Relaxed structures: Ni3Sn4 with Ag on 2 of 9 Ni sites and Sb on 2 of 12 Sn sites

The cell and atoms relaxed within their starting symmetry. The learned potential PET-MAD chose the sites of any additives.

The crystal (Ag2Ni7Sb2Sn10), relaxed in r2SCAN:
{"group": "P-1", "cell": {"a": 6.718, "b": 7.519, "c": 8.759, "alpha": 74.79, "beta": 72.47, "gamma": 75.84}, "sites": [["Ag", "2i", 0.3291, 0.492, 0.4391], ["Ni", "1c", 0, 0.5, 0], ["Ni", "2i", 0.0209, 0.8336, 0.0977], ["Ni", "2i", 0.3334, 0.1739, 0.3302], ["Ni", "2i", 0.3369, 0.8458, 0.2287], ["Sb", "2i", 0.2826, 0.3608, 0.7846], ["Sn", "2i", 0.0378, 0.1619, 0.1933], ["Sn", "2i", 0.0378, 0.2406, 0.584], ["Sn", "2i", 0.2983, 0.5092, 0.1234], ["Sn", "2i", 0.3516, 0.8532, 0.5343], ["Sn", "2i", 0.3714, 0.9336, 0.9051]]}
